Relaxed surfaces of Li5Hf13N16 (P2/m)

Miller indices refer to the conventional cell with roughly a = 5.5 Å, b = 3.2 Å, c = 21.3 Å, beta = 95.0°. A slab's termination, or an adsorbate's site, needn't be the most stable one. Unless it was free, the lattice is the bulk crystal's, which may come from another functional.

A (001) slab (13 Hf, 5 Li and 16 N atoms), relaxed in r2SCAN:
34
Lattice="3.1937 0 0 0 5.5213 0 0 0 34.9375" pbc="T T F"
Li 1.597 2.692 7.409
Li 0 5.454 7.408
N 0 1.771 8.389
N 1.597 4.534 8.388
Hf 1.597 0.851 9.563
Hf 0 3.611 9.561
N 1.597 2.695 10.846
N 0 5.451 10.846
Hf 0 1.768 12.249
Hf 1.597 4.539 12.243
N 1.597 2.681 13.643
N 0 5.488 13.654
Hf 0 3.654 14.826
Hf 1.597 0.849 14.946
N 1.597 4.497 16.09
N 0 1.836 16.172
Li 0 0 17.469
Hf 1.597 2.761 17.469
N 1.597 1.025 18.848
N 0 3.685 18.765
Hf 1.597 4.673 19.992
Hf 0 1.867 20.112
N 0 0.033 21.284
N 1.597 2.841 21.295
Hf 1.597 0.983 22.695
Hf 0 3.753 22.689
N 0 0.071 24.092
N 1.597 2.826 24.091
Hf 0 1.91 25.377
Hf 1.597 4.67 25.375
N 1.597 0.988 26.55
N 0 3.75 26.548
Li 0 0.068 27.529
Li 1.597 2.829 27.529
